Relaxed structures from a DFT study of a free-standing (100) film of 6 cation layers cut from antipolar orthorhombic (Pbca) Hf0.5Zr0.5O2; indexed on a 10.0 × 5.2 × 5.1 Å cell, Hf and Zr in alternate planes, 2×1 cell, bare

They can include metastable forms, forms that only their symmetry keeps from distorting, and reference structures, such as a clean host or a free molecule. Many lattices were held, and may come from another functional. Learned potentials proposed many of the starting structures, and made any amorphous part.

A film (12 Hf, 48 O and 12 Zr atoms), relaxed in r2SCAN+rVV10:
72
Lattice="10.1268 0 0 0 5.2385 0 0 0 29" pbc="T T F"
O 2.197 0.708 6.998
O 5.054 0.775 7.018
O 10.091 3.778 7.188
O 7.259 3.699 7.322
Zr 3.544 1.699 7.959
Hf 1.203 4.835 8.288
Hf 6.273 5.116 8.257
Zr 8.794 2.932 8.365
O 2.371 3.218 8.866
O 0.048 1.261 9.125
O 7.564 1.279 9.104
O 5.007 1.417 9.472
O 5.074 4.008 9.497
O 2.591 0.629 9.572
O 0.014 3.856 9.844
O 7.617 4.01 9.808
Zr 8.867 0.224 10.632
Hf 1.374 2.292 10.553
Hf 6.307 2.547 10.564
Zr 4.158 0.048 10.859
O 8.194 2.015 11.527
O 0.557 0.708 11.626
O 3.181 2.007 11.588
O 5.834 0.867 11.734
O 5.504 3.568 12.163
O 0.694 3.247 12.369
O 3.052 4.597 12.398
O 8.252 4.603 12.417
Zr 3.763 2.799 13.347
Zr 8.915 2.778 13.27
Hf 1.234 5.035 13.316
Hf 6.409 5.068 13.409
O 10.108 1.225 14.303
O 2.489 1.346 14.307
O 5.062 1.265 14.258
O 7.59 1.366 14.278
O 7.608 3.844 14.697
O 2.528 3.884 14.742
O 0 3.985 14.722
O 5.1 3.966 14.694
Hf 1.181 2.449 15.592
Zr 3.827 0.179 15.653
Zr 8.802 0.159 15.73
Hf 6.355 2.415 15.684
O 6.897 0.629 16.631
O 4.537 1.979 16.602
O 9.465 1.985 16.583
O 2.086 0.949 16.837
O 1.756 3.487 17.266
O 7.033 3.328 17.374
O 4.409 4.627 17.412
O 9.523 4.635 17.473
Zr 3.433 2.667 18.141
Zr 8.85 2.843 18.367
Hf 6.216 4.912 18.447
Hf 1.283 5.167 18.436
O 7.576 1.238 19.157
O 10.1 1.391 19.191
O 4.999 3.249 19.428
O 2.516 1.389 19.504
O 2.583 4.037 19.528
O 0.026 3.899 19.895
O 7.542 3.882 19.875
O 5.219 0.6 20.134
Zr 8.922 0.314 20.634
Hf 6.388 2.217 20.712
Hf 1.317 2.499 20.743
Zr 4.046 4.319 21.041
O 0.331 1.082 21.677
O 7.626 1.16 21.812
O 5.392 3.329 22.002
O 2.535 3.397 21.982

A film (12 Hf, 48 O and 12 Zr atoms), relaxed in r2SCAN+rVV10:
72
Lattice="10.1268 0 0 0 5.2385 0 0 0 28.9" pbc="T T F"
O 2.189 0.716 6.996
O 5.049 0.775 7.017
O 10.083 3.784 7.189
O 7.253 3.701 7.331
Zr 3.539 1.704 7.955
Hf 1.197 4.839 8.286
Hf 6.268 5.122 8.259
Zr 8.791 2.938 8.371
O 2.366 3.223 8.864
O 0.043 1.267 9.128
O 7.561 1.284 9.109
O 5.002 1.419 9.467
O 5.07 4.009 9.495
O 2.587 0.632 9.567
O 0.01 3.863 9.843
O 7.614 4.016 9.817
Zr 8.867 0.23 10.639
Hf 1.37 2.296 10.553
Hf 6.303 2.548 10.561
Zr 4.149 0.048 10.853
O 8.194 2.022 11.532
O 0.558 0.709 11.626
O 3.18 2.007 11.579
O 5.832 0.863 11.726
O 5.507 3.563 12.161
O 0.689 3.252 12.365
O 3.051 4.591 12.393
O 8.257 4.615 12.433
Zr 3.752 2.788 13.345
Zr 8.918 2.786 13.274
Hf 1.238 5.035 13.32
Hf 6.397 5.065 13.399
O 5.058 1.248 14.254
O 10.106 1.236 14.293
O 2.49 1.339 14.288
O 7.576 1.382 14.274
O 2.52 3.874 14.739
O 7.594 3.852 14.716
O 0.005 3.985 14.733
O 5.089 3.959 14.675
Hf 1.214 2.447 15.634
Zr 3.806 0.166 15.661
Zr 8.816 0.195 15.662
Hf 6.304 2.432 15.67
O 4.406 1.98 16.545
O 6.91 0.646 16.603
O 9.457 1.978 16.601
O 1.992 0.757 16.724
O 1.782 3.304 17.354
O 6.976 3.278 17.4
O 4.49 4.504 17.381
O 9.48 4.624 17.45
Zr 3.704 2.77 18.313
Hf 1.172 5.166 18.333
Zr 8.844 2.874 18.389
Hf 6.316 5.006 18.38
O 5.081 1.284 19.109
O 7.604 1.292 19.233
O 0.011 1.463 19.211
O 2.534 4.16 19.41
O 2.559 1.477 19.73
O 7.549 3.987 19.842
O 4.997 3.84 19.89
O 0.01 4.022 19.942
Hf 6.237 2.243 20.57
Zr 8.974 0.511 20.729
Hf 1.394 2.786 20.811
Zr 3.702 5.223 20.829
O 4.83 1.348 21.687
O 0.352 1.394 21.741
O 7.635 1.469 21.763
O 2.565 3.973 21.904

A film (12 Hf, 48 O and 12 Zr atoms), relaxed in r2SCAN+rVV10:
72
Lattice="10.1268 0 0 0 5.2385 0 0 0 28.9" pbc="T T F"
O 7.25 0.715 6.999
O 10.109 0.762 7.027
O 5.012 3.781 7.194
O 2.184 3.691 7.345
Zr 8.602 1.698 7.96
Hf 6.257 4.837 8.287
Hf 1.204 5.117 8.273
Zr 3.726 2.932 8.382
O 7.427 3.22 8.86
O 2.498 1.276 9.123
O 5.105 1.264 9.136
O 10.07 1.42 9.476
O 0.008 4.009 9.515
O 7.65 0.629 9.569
O 5.074 3.862 9.846
O 2.551 4.01 9.831
Hf 6.431 2.297 10.555
Hf 1.242 2.544 10.576
Zr 3.805 0.223 10.654
Zr 9.21 0.055 10.86
O 3.131 2.015 11.538
O 5.62 0.713 11.638
O 8.246 2.018 11.572
O 0.757 0.869 11.754
O 0.451 3.562 12.182
O 5.752 3.259 12.357
O 8.113 4.599 12.397
O 3.191 4.611 12.455
Zr 3.866 2.773 13.282
Zr 8.819 2.799 13.339
Hf 6.3 5.034 13.331
Hf 1.329 5.061 13.423
O 5.055 1.245 14.315
O 10.11 1.251 14.288
O 2.509 1.38 14.278
O 7.563 1.36 14.272
O 2.531 3.834 14.74
O 7.59 3.875 14.73
O 0.017 3.962 14.705
O 5.076 3.955 14.727
Zr 3.769 0.144 15.65
Zr 8.826 0.172 15.684
Hf 1.217 2.402 15.665
Hf 6.331 2.437 15.67
O 1.838 0.641 16.609
O 6.936 0.681 16.614
O 9.47 1.982 16.614
O 4.503 1.947 16.67
O 1.88 3.256 17.431
O 7.007 3.369 17.39
O 4.368 4.642 17.39
O 9.513 4.587 17.427
Zr 3.702 2.666 18.327
Zr 8.841 2.819 18.388
Hf 1.225 4.962 18.398
Hf 6.258 5.063 18.358
O 2.513 1.144 19.2
O 7.582 1.339 19.18
O 0.005 1.265 19.254
O 5.059 3.677 19.406
O 5.096 1.125 19.74
O 10.113 3.799 19.846
O 2.514 3.828 19.945
O 7.505 4.01 19.924
Zr 8.74 0.396 20.695
Hf 1.354 2.126 20.65
Hf 6.218 2.62 20.792
Zr 3.902 5.07 20.863
O 2.858 1.256 21.719
O 0.033 1.221 21.789
O 7.328 1.297 21.757
O 5.103 3.844 21.901
